Relaxed surfaces of Sr3SiO5 (P4/ncc)

Miller indices refer to the conventional cell with roughly a = 6.9 Å, c = 10.7 Å. A slab's termination, or an adsorbate's site, needn't be the most stable one. Unless it was free, the lattice is the bulk crystal's, which may come from another functional.

A (211) slab (80 O, 16 Si and 48 Sr atoms), relaxed in r2SCAN+rVV10 with the first 60 atoms held:
144
Lattice="12.7927 0 0 -5.3898 13.489 0 0 0 27.6782" pbc="T T F"
O 2.252 0.725 11.593
Sr 4.6 2.741 11.638
Si 10.942 2.771 11.62
Sr 1.796 9.545 11.602
Si 8.247 9.515 11.62
O -0.265 7.879 11.736
Sr 9.835 6.696 11.812
Sr 7.141 13.441 11.812
O 10.499 4.308 11.948
Sr 2.957 6.047 12.198
Sr 0.262 12.791 12.198
O 3.894 8.394 12.285
O 7.048 1.398 12.434
Sr 7.985 3.745 12.521
Sr 5.29 10.489 12.521
O 0.443 5.484 12.771
Sr 1.107 3.095 12.907
Sr -1.588 9.84 12.907
O 11.207 1.913 12.983
Sr 9.146 0.246 13.117
Si 2.695 0.276 13.099
Si 0 7.021 13.099
Sr 6.341 7.051 13.081
O 8.69 9.066 13.126
O -2.43 12.157 13.198
O 4.107 0.964 13.546
O 5.779 4.055 13.619
O 0.617 10.654 13.705
O 8.44 5.899 13.765
O 3.263 11.209 13.761
O -1.412 7.083 13.917
O 6.203 12.392 13.914
O 1.234 7.638 13.973
O 1.461 0.747 14.06
O 3.134 3.838 14.132
O 4.281 6.134 14.48
Si 4.546 4.526 14.579
Sr 10.887 4.556 14.561
O 5.954 9.225 14.552
Sr -4.491 11.24 14.597
Si 1.851 11.271 14.579
O 8.826 2.889 14.695
Sr 6.134 1.707 14.772
Sr 3.439 8.452 14.772
O 1.408 12.808 14.907
Sr 12.048 1.058 15.157
O 0.193 3.404 15.244
Sr 9.354 7.802 15.157
O -2.044 9.897 15.393
Sr 1.588 5.5 15.481
Sr -1.107 12.244 15.481
O 9.534 0.494 15.731
Sr 7.503 4.85 15.866
O 2.115 10.412 15.943
Sr 4.808 11.595 15.866
Sr 2.64 2.061 16.041
Si 9.091 2.031 16.059
O 4.988 4.077 16.085
Sr 0.055 8.746 16.076
Si 6.396 8.776 16.059
O 3.128 7.2 7.935
O 5.95 0.472 8.06
O 6.576 9.125 8.245
O 0.416 6.787 8.37
O -2.096 13.43 8.53
O 4.051 2.468 8.734
O 6.26 5.842 8.742
Si 1.787 7.577 8.745
Si 4.575 0.908 8.796
Sr 3.711 4.923 8.804
Sr 0.892 11.595 8.765
O 3.702 12.89 8.763
O 1.379 9.178 8.938
Sr 10.919 0.93 9.008
Sr 8.032 7.641 8.964
Sr 6.528 11.121 9.15
O -5.289 13.392 9.343
Sr 9.225 4.429 9.414
Sr 1.755 1.781 9.454
O -2.392 6.341 9.499
Sr -1.033 8.503 9.463
Sr 4.722 8.194 9.591
Sr 7.374 1.228 9.963
O 4.249 10.544 10.095
O 6.808 3.586 10.195
Si 6.421 5.177 10.198
Si 3.752 12.077 10.168
Sr 0.165 5.337 10.266
O 2.155 7.035 10.275
Sr -2.714 12.005 10.297
O 4.993 0.673 10.405
O -3.28 9.186 10.617
O -0.592 10.872 10.624
O 9.661 2.255 10.691
O -0.535 2.656 10.654
O 2.276 3.938 10.742
O 2.262 12.175 10.839
O 7.764 5.819 10.898
O 5.052 5.443 11.03
O 4.9 12.834 11.078
O 6.91 8.685 11.199
O 7.872 11.105 11.504
O 6.772 7.186 16.174
O 7.733 9.607 16.48
O 9.744 5.457 16.6
O -3.201 12.849 16.649
O -0.411 6.116 16.839
O 6.88 12.472 16.781
O 4.964 0.864 16.937
O 7.775 2.146 17.025
O 10.372 2.547 16.987
O 2.443 7.419 17.054
O 5.131 9.105 17.061
O 2.248 4.129 17.274
Sr 4.565 6.286 17.381
O -0.305 11.256 17.403
Sr 1.685 12.954 17.412
O 0.433 1.216 17.483
Si -1.901 6.214 17.51
Si -4.571 13.114 17.48
O -2.398 7.747 17.583
Sr -0.134 3.574 17.715
Sr -2.872 10.097 18.088
Sr 5.485 3.022 18.224
Sr 2.884 9.788 18.215
O 4.242 11.95 18.179
Sr 10.809 0.373 18.265
O 7.139 4.9 18.335
Sr 8.116 7.17 18.528
Sr 9.115 3.873 18.671
O 0.471 9.113 18.741
Sr 6.612 10.65 18.714
O 3.19 2.334 18.944
Si 2.666 3.894 18.882
O -1.851 5.401 18.915
Sr 0.959 6.697 18.913
Si 0.064 10.714 18.933
O -4.409 12.449 18.936
Sr -1.86 13.369 18.874
O 3.947 4.862 19.148
O 1.434 11.505 19.308
O 8.067 9.166 19.433
O 1.29 4.33 19.618
O -1.277 11.091 19.743

A (001) slab (20 O, 4 Si and 12 Sr atoms), relaxed in r2SCAN+rVV10:
36
Lattice="6.8812 0 0 0 6.8812 0 0 0 26.1843" pbc="T T F"
O 3.441 0 8.034
Sr 4.563 1.873 7.986
Sr 2.318 5.008 7.986
O 2.311 2.86 9.333
O 4.57 4.022 9.333
O 6.145 1.156 9.483
O 0.737 5.725 9.483
Si 0 0 10.36
Sr 0 3.441 10.404
Si 3.441 3.441 10.367
Sr 3.441 0 10.568
O 1.07 0.719 11.399
O 4.088 2.328 11.375
O 2.793 4.554 11.375
O 5.811 6.163 11.399
O 0 3.441 12.828
Sr 5.614 1.276 13.065
Sr 2.174 2.164 13.119
Sr 4.708 4.717 13.119
Sr 1.267 5.605 13.065
O 3.441 0 13.357
O 0.647 1.113 14.809
O 4.511 2.722 14.786
O 2.371 4.159 14.786
O 6.234 5.768 14.809
Sr 0 3.441 15.617
Si 0 0 15.817
Sr 3.441 0 15.781
Si 3.441 3.441 15.824
O 2.704 2.285 16.702
O 4.177 4.596 16.702
O 5.752 0.581 16.851
O 1.129 6.3 16.851
Sr 1.122 1.568 18.199
O 0 3.441 18.15
Sr 5.759 5.314 18.199

A (113) slab (80 O, 16 Si and 48 Sr atoms), relaxed in r2SCAN+rVV10 with the first 62 atoms held:
144
Lattice="9.7315 0 0 4.8658 18.1489 0 0 0 28.6331" pbc="T T F"
O 4.632 2.928 12.037
Sr 2.433 4.413 12.096
O 9.497 11.91 12.105
Si 4.866 13.526 12.148
Si 9.732 13.526 12.148
Sr 7.299 4.49 12.2
O 5.1 15.141 12.191
O 5.1 5.974 12.259
Sr 4.866 17.594 12.495
O 1.274 2.092 12.655
O 12.164 16.923 12.652
O 8.458 14.305 12.809
O 8.458 1.715 12.933
Sr 3.066 8.01 12.871
Sr 6.665 8.01 12.871
O 11.005 13.928 13.087
O 7.299 17.246 13.09
Sr 9.732 16.575 13.247
O 5.1 10.046 13.483
Sr 7.299 11.53 13.541
O 5.1 0.879 13.551
Si 4.866 2.495 13.594
Si 9.732 2.495 13.594
O 9.497 4.11 13.637
Sr 12.164 11.608 13.646
O 4.632 13.092 13.705
Sr 9.732 6.563 13.94
O 2.433 5.892 14.098
O 8.458 9.21 14.1
O 6.14 3.274 14.254
Sr 6.665 15.128 14.317
Sr 12.798 15.128 14.317
O 11.005 8.833 14.379
O 3.592 2.897 14.533
O 7.299 6.215 14.535
Sr 4.866 5.544 14.693
O 4.632 17.164 14.928
Sr 7.299 0.499 14.987
O 4.632 7.997 14.996
Si 4.866 9.612 15.039
Si 9.732 9.612 15.039
Sr 2.433 0.576 15.092
O 9.966 11.228 15.082
O 9.966 2.061 15.15
Sr 9.732 13.681 15.386
O 7.299 13.01 15.544
O 11.005 16.327 15.546
O 3.592 10.391 15.7
Sr 1.799 4.097 15.762
Sr 7.932 4.097 15.762
O 8.458 15.951 15.824
O 6.14 10.015 15.978
O 12.164 13.333 15.981
Sr 4.866 12.662 16.139
O 9.966 6.132 16.374
Sr 2.433 7.617 16.433
O 5.1 15.114 16.442
O 4.632 0.196 16.528
Sr 7.299 7.694 16.537
Si 4.866 16.73 16.485
Si 9.732 16.73 16.485
O 9.497 9.179 16.596
O 0.202 0.548 8.08
Sr 2.55 0.781 8.099
Sr 4.757 14.018 8.068
Sr 9.952 14.635 8.11
O 12.112 13.461 8.291
O 8.518 16.71 8.466
O 7.09 13.679 8.65
O 11.082 16.594 8.858
O 4.759 16.053 9.047
O 4.841 0.858 9.246
Si 9.75 17.373 9.324
Si 4.908 17.66 9.3
Sr 7.28 7.781 9.516
Sr 4.887 3.46 9.585
O 9.605 7.531 9.58
O 2.456 2.55 9.686
O 6.069 5.771 9.794
Sr 9.635 2.6 9.916
Sr 7.852 12.096 10.113
Sr 11.606 12.101 10.087
O 3.499 5.558 10.244
O 6.302 17.819 10.194
O 7.229 2.962 10.339
O 13.474 18.106 10.334
Sr 7.247 15.592 10.434
O 9.9 13.884 10.54
Sr 12.434 15.641 10.573
O 9.889 4.889 10.677
Si 4.821 6.337 10.676
O 4.906 8 10.731
Si 9.766 6.486 10.809
O 7.355 9.837 10.922
O 9.485 17.064 10.923
Sr 4.837 10.391 11.074
O 3.631 13.131 11.174
Sr 6.669 0.869 11.29
Sr 3.073 0.903 11.447
Sr 9.808 9.336 11.65
O 12.172 10.228 11.626
O 6.136 12.633 11.625
O 8.359 6.817 11.708
O 10.897 7.085 11.837
Sr 4.944 2.658 16.707
Sr 8.018 11.273 16.997
O 7.254 1.869 17.125
O 6.136 17.585 17.118
O 6.028 4.976 17.232
O 3.451 5.216 17.163
Sr 11.537 11.361 17.344
Sr 9.687 1.618 17.482
O 13.352 17.2 17.45
O 9.385 13.197 17.666
O 2.636 2.139 17.816
O 9.898 4.086 17.971
Si 4.785 5.659 17.993
Si 9.808 5.73 17.953
Sr 7.232 14.425 18.015
O 4.993 7.292 18.124
Sr 12.524 14.549 18.109
O 9.891 16.463 18.109
Sr 4.918 9.891 18.337
O 3.801 12.12 18.306
Sr 6.701 0.015 18.448
O 6.324 12.129 18.423
O 8.475 6.467 18.504
O 2.467 9.036 18.524
Sr 7.924 18.066 18.476
O 11.022 6.281 18.939
Sr 9.687 8.856 18.957
Sr 2.383 3.999 19.191
O 9.517 11.19 19.245
Si 4.968 12.615 19.339
Si 9.692 12.885 19.266
O 5.007 14.218 19.384
O 7.177 9.02 19.512
O 4.521 5.269 19.58
O 11.186 13.308 19.573
Sr 6.744 6.821 19.924
Sr 3.087 7.43 19.9
O 8.437 13.466 20.105
Sr 7.403 11.343 20.594
O 5.062 11.594 20.585

A (210) slab (80 O, 16 Si and 48 Sr atoms), relaxed in r2SCAN+rVV10 with the first 62 atoms held:
144
Lattice="10.7843 0 0 0 15.3869 0 0 0 28.7359" pbc="T T F"
O 6.387 6.411 11.879
O 2.424 0 12.06
Sr 5.327 0 12.06
O 7.816 0 12.06
Sr 10.719 0 12.06
Si 0 7.693 12.06
Si 5.392 7.693 12.06
Sr 2.696 2.508 12.228
O 6.387 8.976 12.241
O 6.387 12.49 12.316
O 9.79 12.934 12.464
Sr 2.696 9.401 12.629
O 9.79 8.828 12.685
Sr 8.088 10.602 13.03
O 0.994 11.175 12.974
O 0.994 7.069 13.194
O 4.398 7.513 13.342
Sr 8.088 2.108 13.43
O 4.398 11.027 13.418
Sr 0.065 4.616 13.599
O 2.968 4.616 13.599
Sr 5.457 4.616 13.599
O 8.36 4.616 13.599
Si 0 12.31 13.599
Si 5.392 12.31 13.599
Sr 8.088 7.124 13.767
O 4.398 13.592 13.779
O 4.398 1.719 13.855
O 0.994 2.164 14.003
O 0.994 13.444 14.223
Sr 8.088 14.017 14.168
O 9.79 0.404 14.512
Sr 2.696 15.218 14.568
O 9.79 11.685 14.733
O 6.387 12.129 14.881
O 6.387 0.256 14.957
Sr 2.696 6.724 14.969
Si 0 1.539 15.137
Si 5.392 1.539 15.137
O 2.424 9.232 15.137
Sr 5.327 9.232 15.137
O 7.816 9.232 15.137
Sr 10.719 9.232 15.137
O 6.387 2.821 15.318
Sr 2.696 11.74 15.306
O 6.387 6.336 15.393
O 9.79 6.78 15.542
Sr 2.696 3.246 15.706
O 9.79 2.673 15.762
Sr 8.088 4.448 16.107
O 0.994 5.02 16.051
O 0.994 0.914 16.272
O 4.398 1.358 16.42
O 4.398 4.872 16.495
Sr 8.088 11.34 16.508
Si 0 6.155 16.676
Si 5.392 6.155 16.676
Sr 0.065 13.848 16.676
O 2.968 13.848 16.676
Sr 5.457 13.848 16.676
O 8.36 13.848 16.676
O 4.398 7.437 16.857
O 1.1 14.339 7.933
O 4.223 14.273 7.945
Sr 2.675 12.535 8.359
O 10.05 12.459 8.783
O 2.236 6.092 8.914
O 5.989 12.379 8.86
Sr 2.621 3.768 8.977
Sr 10.461 6.071 9.126
O 8.011 6.51 9.13
Si 0.051 13.848 9.051
Si 5.29 13.834 9.07
Sr 5.784 5.945 9.211
Sr 2.669 8.467 9.203
O 6.382 3.607 9.35
O 9.997 3.805 9.32
O 6.387 14.926 9.544
Sr 2.66 0.128 9.554
O 9.817 14.958 9.692
Sr 8.042 1.164 9.886
O 1.194 2.059 10.016
O 2.858 10.638 10.137
O 4.321 1.926 10.241
Sr 8.06 13.144 10.314
O 1.12 13.411 10.282
O 4.272 13.582 10.391
Si 0.056 3.104 10.509
Si 5.354 3.144 10.517
Sr 8.142 8.379 10.541
O 8.331 10.663 10.647
Sr 5.38 11.004 10.63
Sr 10.751 11.088 10.603
O 4.311 4.428 10.718
O 4.464 7.854 10.703
O 0.903 8.278 10.823
Sr 8.153 4.648 11.067
O 0.994 4.279 11.216
O 9.769 6.542 11.511
O 9.749 2.511 11.572
Sr 2.684 5.967 11.569
O 6.293 2.925 11.84
Sr 2.661 12.982 11.973
Sr 8.123 0.866 16.762
O 4.492 10.923 16.896
O 1.015 7.306 17.225
Sr 8.1 7.881 17.167
O 1.035 11.338 17.164
O 9.79 9.569 17.52
Sr 2.631 9.2 17.669
O 9.882 5.571 17.913
O 6.32 5.995 18.033
O 6.473 9.42 18.018
Sr 0.033 2.76 18.133
Sr 5.404 2.844 18.105
O 2.453 3.185 18.089
Sr 2.643 5.469 18.195
Si 5.431 10.704 18.219
Si 10.728 10.744 18.227
O 6.512 0.267 18.345
Sr 2.724 0.704 18.422
O 9.665 0.437 18.454
O 6.464 11.922 18.495
O 7.926 3.21 18.598
O 9.59 11.789 18.72
Sr 2.742 12.684 18.85
O 0.967 14.277 19.044
Sr 8.125 13.721 19.182
O 4.397 14.309 19.192
O 0.788 10.043 19.416
O 4.402 10.241 19.386
Sr 8.116 5.381 19.533
Sr 5 7.904 19.525
O 2.773 7.338 19.606
Sr 0.324 7.777 19.61
Si 5.494 0.015 19.666
Si 10.733 0.001 19.685
O 8.548 7.756 19.822
Sr 8.164 10.081 19.759
O 4.795 1.469 19.876
O 0.735 1.389 19.953
Sr 8.11 1.313 20.377
O 9.685 14.896 20.803
O 6.562 14.962 20.791
